Relaxed point defects in MgTbAlTe4 (Pnma)

Each is one defect in a periodic cell, named by the atoms that it adds and removes. Nearby atoms may have rearranged, and its site needn't be the most stable one. Unless it was free, the lattice is the bulk crystal's, which may come from another functional.

One Te vacancy (Al8Mg8Tb8Te31, charge +2), relaxed in r2SCAN+rVV10:
55
Lattice="0 8.6323 -7.0152 0 8.6323 7.0152 14.938 0 0" pbc="T T T"
Mg 14.913 8.595 -6.976
Te 2.483 8.729 -5.264
Te 9.85 8.706 -5.23
Te 6.189 6.62 -5.03
Al 1.259 10.788 -4.145
Tb 11.453 10.793 -3.501
Tb 3.53 6.463 -3.433
Mg 7.583 8.453 -3.251
Mg 7.587 13.133 -3.253
Al 13.682 6.45 -2.863
Te 8.673 10.792 -2.039
Te 12.454 4.379 -1.764
Te 8.58 6.32 -1.763
Te 12.497 8.546 -1.766
Te 12.499 13.036 -1.766
Te 5.056 4.342 -1.747
Te 1.067 6.461 -1.653
Te 5.068 8.528 -1.709
Te 5.077 13.058 -1.71
Te 1.07 15.12 -1.654
Te 1.043 2.16 -1.635
Te 1.264 10.792 -1.572
Al 6.222 6.418 -0.602
Al 6.215 15.175 -0.599
Tb 3.582 2.164 -0.195
Mg 14.903 4.353 0.041
Tb 11.086 6.493 -0.017
Mg 0.019 8.634 -0.015
Tb 3.885 10.792 0.035
Mg 0.019 12.947 -0.016
Tb 11.088 15.093 -0.02
Al 9.432 2.159 0.364
Al 8.652 10.793 0.578
Te 13.693 6.498 1.581
Te 13.835 10.79 1.598
Te 13.695 15.085 1.578
Te 13.856 2.153 1.661
Te 2.468 4.225 1.748
Te 9.862 8.719 1.684
Te 9.855 12.87 1.684
Te 9.846 4.244 1.784
Te 2.443 8.696 1.756
Te 6.358 10.79 1.838
Te 2.444 12.885 1.758
Te 6.191 6.335 1.981
Al 1.223 10.788 2.794
Mg 7.424 8.575 3.402
Tb 11.376 10.796 3.391
Mg 7.426 13.008 3.401
Tb 3.533 6.477 3.576
Al 13.684 6.505 4.155
Te 8.666 10.792 4.997
Te 8.574 6.636 5.255
Te 5.035 8.608 5.262
Te 12.456 8.575 5.252

One Te vacancy (Al8Mg8Tb8Te31, charge -2), relaxed in r2SCAN+rVV10:
55
Lattice="0 8.6323 -7.0152 0 8.6323 7.0152 14.938 0 0" pbc="T T T"
Mg 0.022 8.653 -6.842
Te 9.924 8.707 -5.309
Te 2.491 8.711 -5.225
Te 6.392 10.793 -5.188
Te 6.21 6.483 -5.09
Te 14.163 10.789 -4.982
Tb 11.478 10.793 -3.65
Tb 3.525 6.452 -3.53
Mg 7.475 8.64 -3.507
Mg 7.475 12.942 -3.506
Al 1.788 10.782 -3.396
Al 13.721 6.473 -2.864
Te 8.786 10.791 -1.99
Te 8.543 6.444 -1.872
Te 5.013 4.382 -1.761
Te 5.002 8.56 -1.794
Te 12.543 8.592 -1.761
Te 5 13.018 -1.796
Te 12.547 12.989 -1.763
Te 12.529 4.389 -1.717
Te 1.1 6.534 -1.639
Te 1.1 15.054 -1.642
Te 1.235 2.158 -1.53
Al 6.196 6.481 -0.665
Al 6.192 15.097 -0.665
Tb 3.252 10.788 -0.524
Tb 11.032 6.513 -0.07
Mg 0.075 8.886 -0.066
Tb 11.03 15.069 -0.071
Mg 0.067 12.715 -0.044
Tb 3.86 2.156 0.078
Mg 0.019 4.298 0.175
Al 8.706 2.16 0.609
Al 8.602 10.793 0.601
Te 13.691 6.57 1.552
Te 13.694 15.018 1.556
Te 9.919 4.245 1.708
Te 9.858 8.723 1.715
Te 2.465 8.757 1.711
Te 6.233 10.789 1.667
Te 2.467 12.813 1.716
Te 9.858 12.859 1.719
Te 2.489 4.231 1.794
Te 13.811 10.787 1.812
Te 6.214 6.465 1.926
Al 1.265 10.783 2.896
Mg 7.339 8.701 3.408
Mg 7.342 12.879 3.406
Tb 3.525 6.488 3.482
Tb 11.318 10.791 3.478
Al 13.72 6.482 4.149
Te 8.673 10.791 5.041
Te 8.54 6.505 5.146
Te 5.004 8.563 5.256
Te 12.523 8.56 5.298

One interstitial Te atom (Al8Mg8Tb8Te33, charge -2), loosely relaxed in r2SCAN+rVV10:
57
Lattice="0 8.6323 -7.0152 0 8.6323 7.0152 14.938 0 0" pbc="T T T"
Te 2.526 8.726 -5.25
Te 14.13 10.806 -5.226
Te 6.397 10.833 -5.126
Te 6.117 6.487 -5.041
Te 9.484 8.448 -4.894
Al 1.479 10.841 -4.048
Tb 11.351 10.734 -3.931
Tb 3.518 6.459 -3.46
Mg 7.476 12.961 -3.402
Mg 7.242 8.708 -3.261
Al 13.658 6.645 -2.928
Te 12.531 4.536 -1.86
Te 8.802 10.823 -1.934
Te 4.979 4.404 -1.758
Te 12.445 8.667 -1.778
Te 12.372 12.962 -1.802
Te 8.483 6.475 -1.711
Te 1.055 6.557 -1.724
Te 5.055 13.037 -1.683
Te 1.334 2.136 -1.555
Te 4.91 8.511 -1.605
Te 1.171 14.903 -1.628
Te 1.308 10.795 -1.473
Al 6.228 15.16 -0.605
Al 6.165 6.413 -0.548
Te 11.378 1.486 -0.084
Mg 0.02 4.273 -0.136
Tb 11.108 15.64 -0.08
Tb 11.025 6.515 -0.014
Mg 14.856 8.674 0.017
Mg 14.717 12.862 -0.019
Tb 4.01 2.182 0.086
Tb 3.908 10.836 0.167
Al 8.865 10.918 0.648
Al 8.85 2.066 0.658
Te 13.763 6.337 1.418
Te 13.692 15.189 1.497
Te 2.536 4.296 1.724
Te 13.747 10.792 1.738
Te 9.745 4.385 1.809
Te 2.391 8.705 1.805
Te 9.948 8.767 1.791
Te 6.461 10.833 1.759
Te 2.34 12.88 1.808
Te 10.063 12.94 1.795
Te 6.197 6.496 2.024
Al 1.154 10.777 2.882
Mg 7.582 13.072 3.366
Mg 7.497 8.663 3.483
Tb 3.562 6.475 3.585
Tb 11.262 10.714 3.862
Al 13.881 6.054 3.981
Te 12.915 8.279 4.787
Te 8.393 10.912 5.048
Te 8.564 6.547 5.24
Te 5.005 8.574 5.269
Mg 0.041 8.621 6.929

One interstitial Te atom (Al8Mg8Tb8Te33, charge -1, atomic moments summing to 0.6 μB), relaxed in r2SCAN+rVV10:
57
Lattice="0 8.6323 -7.0152 0 8.6323 7.0152 14.938 0 0" pbc="T T T"
Te 2.548 8.725 -5.241
Te 14.109 10.799 -5.243
Te 6.304 10.878 -5.08
Te 6.125 6.513 -5.043
Te 9.45 8.503 -5.003
Al 1.465 10.826 -4.056
Tb 11.363 10.723 -3.899
Tb 3.521 6.442 -3.452
Mg 7.477 12.986 -3.387
Mg 7.202 8.757 -3.273
Al 13.666 6.589 -2.908
Te 8.808 10.83 -1.949
Te 5.022 4.408 -1.761
Te 12.518 4.485 -1.81
Te 8.517 6.529 -1.777
Te 12.458 8.641 -1.796
Te 12.399 12.967 -1.815
Te 1.056 6.543 -1.708
Te 5.06 13.043 -1.684
Te 1.305 2.138 -1.557
Te 4.899 8.515 -1.608
Te 1.198 14.909 -1.612
Te 1.297 10.792 -1.485
Al 6.197 6.442 -0.576
Al 6.226 15.165 -0.608
Mg 0.039 4.289 -0.103
Tb 11.126 15.515 -0.094
Te 11.347 1.341 -0.035
Tb 3.961 2.192 0.036
Tb 11.032 6.528 -0.026
Mg 14.871 8.673 0.021
Mg 14.742 12.857 0.002
Tb 3.905 10.843 0.168
Al 8.862 10.91 0.638
Al 8.656 2.185 0.683
Te 13.752 6.362 1.441
Te 13.702 15.172 1.517
Te 2.519 4.289 1.731
Te 13.739 10.782 1.736
Te 9.768 4.363 1.79
Te 2.393 8.702 1.8
Te 9.942 8.763 1.79
Te 6.471 10.85 1.772
Te 2.34 12.874 1.816
Te 10.071 12.932 1.79
Te 6.22 6.499 2
Al 1.148 10.767 2.877
Mg 7.582 13.09 3.358
Mg 7.483 8.664 3.479
Tb 3.582 6.478 3.566
Tb 11.263 10.7 3.839
Al 13.925 6.069 3.998
Te 12.925 8.303 4.816
Te 8.424 10.92 5.071
Te 8.567 6.557 5.234
Te 5.016 8.583 5.26
Mg 0.123 8.591 6.975

One interstitial Tb atom (Al8Mg8Tb9Te32, charge +3), loosely relaxed in r2SCAN+rVV10:
57
Lattice="0 8.6323 -7.0152 0 8.6323 7.0152 14.938 0 0" pbc="T T T"
Te 9.984 8.799 -5.292
Te 2.451 8.689 -5.232
Te 13.868 10.791 -5.178
Te 6.225 10.79 -5.065
Te 6.254 6.526 -5.047
Al 1.421 10.792 -4.075
Mg 7.448 4.35 -3.515
Tb 3.626 6.449 -3.45
Mg 7.288 8.646 -3.373
Mg 7.285 12.937 -3.372
Tb 11.36 10.787 -3.259
Al 13.816 6.552 -2.926
Te 8.634 10.795 -1.956
Te 12.479 4.398 -1.917
Te 8.55 6.477 -1.855
Te 5.085 4.353 -1.731
Te 1.132 6.458 -1.659
Te 12.547 8.507 -1.725
Te 12.544 13.065 -1.72
Te 1.132 15.116 -1.659
Te 4.967 8.525 -1.637
Te 4.969 13.054 -1.633
Te 1.144 2.156 -1.506
Te 1.268 10.789 -1.525
Al 6.231 6.445 -0.608
Al 6.23 15.135 -0.608
Tb 11.569 2.158 -0.085
Tb 10.985 6.484 -0.067
Tb 10.989 15.1 -0.068
Tb 3.834 2.157 -0.017
Mg 0.086 4.372 0.045
Mg 0.087 8.596 0.024
Mg 0.092 12.978 0.024
Mg 0.089 17.205 0.045
Tb 3.89 10.785 0.127
Al 8.614 10.799 0.628
Al 8.445 2.155 0.711
Te 13.647 6.46 1.534
Te 13.651 15.113 1.531
Te 13.894 10.788 1.608
Te 9.985 4.143 1.719
Te 9.829 8.686 1.679
Te 9.825 12.906 1.69
Te 2.452 4.263 1.777
Te 2.418 8.701 1.829
Te 2.425 12.868 1.83
Te 6.364 10.79 1.935
Te 6.261 6.428 1.966
Al 1.231 10.785 2.922
Tb 11.371 10.794 3.141
Mg 7.451 8.6 3.501
Tb 3.632 6.492 3.564
Al 13.812 6.394 4.095
Te 12.474 8.551 5.103
Te 8.847 10.791 5.143
Te 8.55 6.468 5.161
Te 5.08 8.597 5.285

One interstitial Tb atom (Al8Mg8Tb9Te32, charge +2, atomic moments summing to 0.6 μB), relaxed in r2SCAN+rVV10:
57
Lattice="0 8.6323 -7.0152 0 8.6323 7.0152 14.938 0 0" pbc="T T T"
Te 9.907 8.753 -5.329
Te 2.466 8.683 -5.243
Te 13.9 10.79 -5.194
Te 6.217 10.788 -5.051
Te 6.239 6.527 -5.041
Al 1.422 10.791 -4.093
Mg 7.479 4.357 -3.531
Tb 11.348 10.785 -3.453
Tb 3.61 6.445 -3.441
Mg 7.316 8.651 -3.366
Mg 7.313 12.929 -3.366
Al 13.788 6.603 -2.897
Te 8.677 10.793 -1.964
Te 12.509 4.439 -1.901
Te 8.559 6.482 -1.846
Te 5.089 4.352 -1.735
Te 12.522 8.573 -1.73
Te 12.516 13.005 -1.727
Te 1.122 6.48 -1.646
Te 4.976 8.519 -1.636
Te 4.977 13.059 -1.632
Te 1.123 15.096 -1.649
Te 1.166 2.156 -1.511
Te 1.282 10.791 -1.536
Al 6.242 6.44 -0.604
Al 6.24 15.14 -0.603
Tb 11.532 2.159 -0.101
Tb 11.02 6.495 -0.069
Tb 11.022 15.089 -0.071
Tb 3.849 2.156 -0.017
Mg 0.074 4.367 0.042
Mg 0.047 8.622 0.027
Mg 0.05 12.957 0.026
Mg 0.078 17.209 0.042
Tb 3.9 10.785 0.131
Al 8.662 10.793 0.623
Al 8.427 2.158 0.694
Te 13.661 15.122 1.548
Te 13.659 6.455 1.55
Te 13.862 10.791 1.632
Te 9.907 4.191 1.687
Te 9.862 8.694 1.709
Te 9.863 12.889 1.71
Te 2.467 4.265 1.764
Te 2.412 8.704 1.827
Te 2.42 12.869 1.828
Te 6.388 10.79 1.913
Te 6.246 6.425 1.974
Al 1.211 10.787 2.913
Tb 11.376 10.794 3.319
Mg 7.481 8.592 3.486
Tb 3.616 6.496 3.571
Al 13.785 6.345 4.122
Te 12.512 8.512 5.12
Te 8.779 10.791 5.135
Te 8.557 6.463 5.17
Te 5.085 8.597 5.277

One interstitial Al atom (Al9Mg8Tb8Te32, charge +3), relaxed in r2SCAN+rVV10:
57
Lattice="0 8.6323 -7.0152 0 8.6323 7.0152 14.938 0 0" pbc="T T T"
Al 12.616 8.868 -6.078
Te 10.053 8.714 -5.364
Te 2.473 8.669 -5.245
Te 6.452 10.72 -5.18
Te 6.233 6.487 -5.064
Al 1.307 10.732 -4.14
Mg 7.44 4.316 -3.494
Tb 3.6 6.387 -3.456
Mg 7.413 12.923 -3.513
Tb 11.211 10.867 -3.363
Mg 7.193 8.647 -3.322
Al 13.668 6.542 -2.818
Te 8.539 6.508 -1.896
Te 8.605 10.772 -1.899
Te 4.994 13.004 -1.76
Te 1.179 14.869 -1.786
Te 5.058 4.343 -1.74
Te 12.484 4.453 -1.749
Te 1.079 6.539 -1.706
Te 4.898 8.49 -1.656
Te 12.487 8.615 -1.738
Te 12.574 12.988 -1.71
Te 1.268 2.247 -1.559
Te 1.288 10.672 -1.584
Al 6.233 6.44 -0.649
Al 6.14 15.094 -0.629
Tb 10.851 14.896 -0.182
Mg 0.02 4.448 -0.087
Mg 0.111 12.778 -0.108
Tb 3.959 2.148 0.044
Tb 10.949 6.532 -0.042
Mg 14.923 8.638 0.05
Tb 3.9 10.806 0.087
Al 8.745 2.242 0.592
Al 8.678 10.762 0.687
Te 13.652 15.191 1.538
Te 13.609 6.521 1.586
Te 2.369 4.209 1.725
Te 13.828 10.843 1.685
Te 13.77 2.381 1.799
Te 9.927 4.259 1.769
Te 2.395 8.698 1.782
Te 9.922 8.727 1.81
Te 2.368 12.89 1.752
Te 9.869 12.882 1.765
Te 6.285 6.453 1.917
Te 6.358 10.796 1.875
Al 1.227 10.781 2.87
Tb 3.665 6.446 3.422
Mg 7.414 8.658 3.501
Tb 11.361 10.875 3.463
Al 13.771 6.391 4.139
Te 8.47 6.485 5.14
Te 8.741 10.785 5.056
Te 4.979 8.541 5.242
Te 12.559 8.564 5.294
Mg 0.621 8.477 6.683

One interstitial Al atom (Al9Mg8Tb8Te32, charge +2, atomic moments summing to 0.5 μB), relaxed in r2SCAN+rVV10:
57
Lattice="0 8.6323 -7.0152 0 8.6323 7.0152 14.938 0 0" pbc="T T T"
Al 12.502 8.792 -6.075
Te 2.462 8.66 -5.279
Te 9.878 8.759 -5.187
Te 6.233 6.481 -5.069
Te 6.386 10.781 -5.147
Al 1.272 10.699 -4.154
Mg 7.488 4.319 -3.504
Tb 3.598 6.387 -3.478
Mg 7.439 12.96 -3.484
Mg 7.267 8.656 -3.377
Tb 11.189 10.898 -3.326
Al 13.694 6.535 -2.831
Te 8.544 6.505 -1.876
Te 8.584 10.788 -1.868
Te 12.486 4.445 -1.778
Te 12.493 8.609 -1.754
Te 1.179 14.874 -1.791
Te 5.067 4.352 -1.747
Te 1.102 6.515 -1.703
Te 4.93 8.496 -1.696
Te 5.006 13.009 -1.749
Te 12.525 13.048 -1.709
Te 1.283 2.221 -1.573
Te 1.283 10.677 -1.59
Al 6.233 6.448 -0.646
Al 6.18 15.101 -0.637
Mg 0.007 4.395 -0.118
Mg 0.059 12.788 -0.121
Tb 10.941 15.109 -0.08
Tb 3.957 2.149 0.028
Tb 10.973 6.524 -0.048
Mg 14.927 8.618 0.031
Tb 3.92 10.789 0.07
Al 8.699 2.25 0.646
Al 8.688 10.794 0.709
Te 13.643 6.466 1.533
Te 13.756 15.154 1.552
Te 2.342 4.184 1.723
Te 13.83 10.815 1.666
Te 2.386 12.864 1.732
Te 9.909 12.896 1.749
Te 13.725 2.303 1.771
Te 9.913 4.281 1.779
Te 2.406 8.689 1.767
Te 9.91 8.717 1.8
Te 6.274 6.465 1.922
Te 6.361 10.795 1.898
Al 1.226 10.77 2.854
Tb 3.648 6.427 3.429
Mg 7.438 8.648 3.536
Tb 11.356 10.851 3.455
Al 13.774 6.392 4.098
Te 8.749 10.784 5.096
Te 8.509 6.494 5.163
Te 4.978 8.532 5.244
Te 12.661 8.583 5.202
Mg 0.511 8.47 6.693

Te in place of one Tb atom (Al8Mg8Tb7Te33, charge -1), loosely relaxed in r2SCAN+rVV10:
56
Lattice="0 8.6323 -7.0152 0 8.6323 7.0152 14.938 0 0" pbc="T T T"
Mg 0.018 8.667 -6.931
Te 9.905 8.698 -5.296
Te 6.393 10.704 -5.201
Te 6.201 6.382 -5.146
Te 2.433 8.727 -5.134
Al 1.31 10.85 -4.059
Mg 7.489 8.471 -3.539
Tb 11.388 10.763 -3.54
Tb 3.645 6.438 -3.367
Al 13.801 6.501 -2.843
Te 8.738 10.715 -1.998
Te 8.675 6.287 -1.905
Te 5.001 13.004 -1.919
Te 5.062 4.214 -1.787
Te 12.586 4.392 -1.788
Te 5.243 8.37 -1.786
Te 12.5 13.047 -1.77
Te 12.558 8.576 -1.73
Te 1.108 15.188 -1.67
Te 1.224 2.177 -1.479
Te 1.137 6.62 -1.538
Te 1.236 10.964 -1.444
Al 6.312 6.298 -0.742
Al 6.197 15.011 -0.698
Tb 11.077 6.457 -0.068
Tb 10.961 15.097 -0.078
Mg 0.055 4.375 0.036
Te 3.833 11.028 -0.039
Tb 3.889 2.104 0.075
Mg 0.06 8.709 0.101
Mg 14.839 13.096 0.113
Al 8.695 2.12 0.579
Al 8.682 10.732 0.579
Te 13.702 6.515 1.592
Te 13.532 15.243 1.588
Te 9.931 4.186 1.683
Te 9.899 8.671 1.718
Te 13.787 10.8 1.699
Te 9.903 12.815 1.675
Te 13.901 2.229 1.76
Te 2.48 4.271 1.773
Te 2.52 8.999 1.777
Te 6.347 10.741 1.753
Te 6.208 6.378 1.881
Te 1.956 13.258 2.078
Al 1.166 10.981 2.95
Mg 7.49 4.238 3.438
Mg 7.421 8.553 3.408
Mg 7.445 12.865 3.405
Tb 3.541 6.597 3.463
Tb 11.348 10.783 3.473
Al 13.707 6.514 4.17
Te 8.694 10.705 5.011
Te 8.535 6.42 5.107
Te 5.045 8.528 5.278
Te 12.491 8.574 5.287

Te in place of one Tb atom (Al8Mg8Tb7Te33, charge -3), loosely relaxed in r2SCAN+rVV10:
56
Lattice="0 8.6323 -7.0152 0 8.6323 7.0152 14.938 0 0" pbc="T T T"
Te 2.622 8.544 -5.622
Te 6.273 6.553 -5.091
Te 10.01 8.828 -5.134
Te 6.422 10.806 -5.104
Al 1.567 10.644 -4.369
Tb 3.594 6.659 -3.408
Mg 7.544 8.618 -3.402
Tb 11.774 10.801 -3.367
Mg 7.425 12.954 -3.314
Al 13.664 6.358 -2.825
Te 2.357 10.259 -1.965
Te 8.608 6.338 -1.851
Te 8.914 10.801 -1.905
Te 5.037 4.411 -1.84
Te 12.171 8.244 -1.829
Te 12.115 13.307 -1.806
Te 5.242 8.595 -1.667
Te 5.021 13.073 -1.677
Te 1.096 14.976 -1.714
Te 1.392 2.163 -1.558
Te 12.545 4.281 -1.626
Te 1.033 6.536 -1.627
Te 14.697 11.122 -1.506
Al 6.274 6.433 -0.673
Al 6.194 15.146 -0.681
Tb 4.061 2.205 -0.024
Mg 0.112 4.309 -0.021
Tb 10.966 6.33 0.077
Tb 10.914 15.224 0.105
Mg 0.002 8.695 0.227
Mg 0.242 13.087 0.446
Al 8.747 2.184 0.706
Al 8.71 10.784 0.678
Te 14.066 2.067 1.61
Te 13.679 6.446 1.594
Te 13.665 15.15 1.602
Te 2.549 4.276 1.662
Te 2.492 8.701 1.702
Te 6.38 10.797 1.744
Te 9.995 8.702 1.764
Te 2.656 12.91 1.808
Te 9.986 12.856 1.792
Te 9.997 4.153 1.906
Te 6.318 6.428 1.918
Te 13.947 10.816 2.075
Al 1.528 10.817 2.869
Mg 7.469 8.729 3.394
Mg 7.429 12.887 3.378
Tb 3.656 6.505 3.509
Tb 11.366 10.766 3.557
Al 13.686 6.502 4.181
Te 8.731 10.809 5.141
Te 8.564 6.595 5.198
Te 5.098 8.648 5.166
Te 12.527 8.57 5.35
Mg 0.117 8.588 6.861

Te in place of one Tb atom (Al8Mg8Tb7Te33, charge -2, atomic moments summing to 0.6 μB), relaxed in r2SCAN+rVV10:
56
Lattice="0 8.6323 -7.0152 0 8.6323 7.0152 14.938 0 0" pbc="T T T"
Te 2.562 8.479 -5.434
Te 6.361 6.5 -5.1
Te 10.015 8.884 -5.059
Te 6.45 10.788 -5.137
Al 1.395 10.522 -4.235
Tb 3.749 6.391 -3.478
Mg 7.435 8.66 -3.362
Tb 11.688 10.928 -3.368
Mg 7.426 12.941 -3.363
Al 13.775 6.447 -2.817
Te 11.886 13.602 -2.032
Te 8.625 6.41 -1.864
Te 8.89 10.812 -1.903
Te 14.486 11.955 -1.767
Te 1.067 15.059 -1.76
Te 5.148 4.292 -1.742
Te 12.582 4.375 -1.709
Te 1.194 6.35 -1.696
Te 5.058 8.523 -1.692
Te 12.611 8.516 -1.683
Te 1.818 10.325 -1.682
Te 5.037 12.958 -1.668
Te 1.383 2.092 -1.568
Al 6.262 6.459 -0.682
Al 6.169 15.064 -0.68
Tb 4.003 2.101 0.05
Mg 0.125 4.226 0.016
Tb 11.027 6.446 -0.013
Mg 0.216 8.474 0.126
Tb 10.839 15.335 0.128
Al 8.781 2.208 0.673
Al 8.723 10.811 0.685
Mg 0.186 13.059 0.714
Te 13.728 6.404 1.543
Te 13.97 2.018 1.605
Te 13.608 15.178 1.607
Te 2.7 12.741 1.75
Te 2.496 4.108 1.806
Te 9.987 4.234 1.793
Te 2.595 8.559 1.752
Te 10.024 8.729 1.756
Te 14.024 10.629 1.841
Te 6.402 10.783 1.764
Te 10.036 12.885 1.75
Te 6.339 6.421 1.912
Al 1.544 10.662 2.846
Mg 7.459 8.718 3.406
Mg 7.509 12.841 3.415
Tb 3.715 6.382 3.528
Tb 11.45 10.808 3.481
Al 13.656 6.693 4.102
Te 8.818 10.773 5.105
Te 8.522 6.59 5.19
Te 5.052 8.564 5.217
Te 12.537 8.702 5.383
Mg 0.104 8.574 6.96

Te in place of one Al atom (Al7Mg8Tb8Te33, charge +3), relaxed in r2SCAN+rVV10:
56
Lattice="0 8.6323 -7.0152 0 8.6323 7.0152 14.938 0 0" pbc="T T T"
Te 2.572 8.625 -5.384
Te 9.934 8.722 -5.271
Te 6.414 10.796 -5.186
Te 6.16 6.495 -5.075
Te 1.218 10.78 -4.081
Mg 7.545 4.357 -3.524
Mg 7.472 8.638 -3.533
Tb 3.566 6.404 -3.387
Tb 11.245 10.789 -3.424
Al 13.656 6.493 -2.869
Te 8.547 6.515 -1.857
Te 8.636 10.792 -1.922
Te 12.477 4.382 -1.798
Te 4.999 8.58 -1.788
Te 5.001 13.006 -1.786
Te 5.088 4.416 -1.729
Te 1.064 6.531 -1.689
Te 12.518 8.577 -1.73
Te 12.504 13.005 -1.726
Te 1.067 15.038 -1.693
Te 1.307 2.158 -1.546
Te 1.184 10.788 -1.291
Al 6.237 6.544 -0.637
Al 6.237 15.04 -0.633
Mg 14.915 4.328 -0.153
Tb 4.052 2.173 -0.051
Tb 11.012 6.464 -0.054
Tb 11.016 15.126 -0.052
Mg 14.833 8.497 0.13
Tb 4.064 10.795 0.098
Mg 14.829 13.082 0.127
Al 8.742 2.161 0.614
Al 8.72 10.79 0.65
Te 13.692 2.153 1.544
Te 2.554 4.323 1.65
Te 13.666 6.352 1.57
Te 13.671 15.227 1.572
Te 9.936 4.227 1.745
Te 2.455 8.713 1.726
Te 9.909 8.686 1.73
Te 13.883 10.79 1.673
Te 2.457 12.866 1.738
Te 9.908 12.89 1.723
Te 6.152 6.454 1.94
Te 6.416 10.785 1.922
Al 1.281 10.786 2.872
Tb 11.329 10.79 3.429
Mg 7.477 4.318 3.483
Mg 7.543 8.595 3.499
Tb 3.573 6.556 3.63
Al 13.656 6.449 4.145
Te 8.729 10.791 5.052
Te 8.547 6.442 5.163
Te 12.49 8.566 5.213
Te 5.076 8.54 5.305
Mg 14.931 8.611 6.853

Te in place of one Al atom (Al7Mg8Tb8Te33, charge +2, atomic moments summing to 0.6 μB), relaxed in r2SCAN+rVV10:
56
Lattice="0 8.6323 -7.0152 0 8.6323 7.0152 14.938 0 0" pbc="T T T"
Te 2.554 8.549 -5.473
Te 9.921 8.721 -5.27
Te 6.396 10.794 -5.173
Te 6.194 6.478 -5.071
Te 1.263 10.77 -4.091
Mg 7.528 4.344 -3.52
Mg 7.465 8.631 -3.525
Tb 11.272 10.792 -3.452
Tb 3.585 6.432 -3.412
Al 13.674 6.508 -2.868
Te 8.549 6.5 -1.851
Te 8.656 10.792 -1.934
Te 12.49 4.401 -1.797
Te 5.004 8.581 -1.763
Te 5.007 13.002 -1.765
Te 5.08 4.404 -1.748
Te 1.083 6.548 -1.69
Te 12.516 8.582 -1.729
Te 12.503 13.005 -1.723
Te 1.082 15.028 -1.696
Te 1.29 2.162 -1.545
Te 1.178 10.795 -1.283
Al 6.232 6.518 -0.636
Al 6.233 15.06 -0.633
Mg 14.921 4.346 -0.139
Tb 11.007 6.47 -0.052
Tb 4.024 2.167 -0.043
Tb 11.009 15.121 -0.049
Mg 14.849 8.523 0.139
Tb 4.017 10.793 0.113
Mg 14.848 13.066 0.142
Al 8.724 2.162 0.626
Al 8.722 10.789 0.642
Te 13.718 2.153 1.539
Te 2.537 4.379 1.58
Te 13.656 6.369 1.57
Te 13.661 15.219 1.57
Te 9.925 4.23 1.744
Te 9.914 8.697 1.737
Te 13.858 10.793 1.693
Te 9.91 12.883 1.728
Te 2.437 8.704 1.756
Te 2.445 12.869 1.767
Te 6.191 6.473 1.943
Te 6.416 10.786 1.901
Al 1.257 10.785 2.884
Mg 7.469 4.321 3.489
Mg 7.529 8.604 3.501
Tb 11.33 10.794 3.457
Tb 3.591 6.527 3.604
Al 13.671 6.44 4.147
Te 8.722 10.792 5.064
Te 8.549 6.449 5.167
Te 12.493 8.552 5.216
Te 5.077 8.548 5.278
Mg 14.93 8.601 6.863

Tb in place of one Te atom (Al8Mg8Tb9Te31, charge +1, atomic moments summing to 1.1 μB), loosely relaxed in r2SCAN+rVV10:
56
Lattice="0 8.6323 -7.0152 0 8.6323 7.0152 14.938 0 0" pbc="T T T"
Te 13.554 6.705 -5.373
Te 2.349 8.599 -5.292
Te 9.897 8.632 -5.284
Te 6.381 10.744 -5.182
Te 6.2 6.402 -5.071
Al 0.947 10.334 -3.799
Tb 3.507 6.317 -3.601
Tb 11.351 10.733 -3.564
Mg 7.468 8.578 -3.523
Mg 7.51 4.305 -3.431
Al 13.69 6.517 -2.792
Te 8.697 10.77 -1.951
Te 4.946 8.468 -1.87
Te 12.531 4.39 -1.775
Te 8.559 6.46 -1.823
Tb 1.765 12.404 -1.782
Te 4.984 4.323 -1.745
Te 1.121 6.558 -1.684
Te 12.561 8.631 -1.692
Te 12.886 12.88 -1.725
Te 4.92 12.966 -1.723
Te 1.288 2.271 -1.604
Mg 0.423 9.287 -0.796
Al 6.188 6.432 -0.695
Al 6.143 15.095 -0.629
Mg 14.906 0.141 -0.054
Tb 11.011 15.028 -0.114
Tb 11.083 6.463 -0.01
Mg 14.92 4.359 0.105
Tb 4.104 10.581 0.116
Tb 3.829 2.143 0.155
Al 8.76 10.759 0.634
Al 8.731 2.114 0.657
Mg 14.306 12.892 0.79
Te 2.231 12.78 1.475
Te 13.772 2.147 1.616
Te 13.693 6.473 1.553
Te 2.39 8.635 1.61
Te 13.823 10.401 1.725
Te 9.958 12.847 1.738
Te 9.925 4.215 1.755
Te 9.909 8.672 1.767
Te 6.273 6.468 1.894
Te 6.464 10.797 1.917
Te 2.335 4.069 2.074
Al 1.244 10.656 2.829
Mg 7.474 4.275 3.425
Tb 3.658 6.5 3.413
Tb 11.356 10.76 3.5
Mg 7.482 8.6 3.556
Al 13.755 6.469 4.092
Te 8.743 10.75 5.097
Te 8.486 6.381 5.18
Te 1.174 6.763 5.239
Te 12.48 8.484 5.249
Te 4.999 8.563 5.287
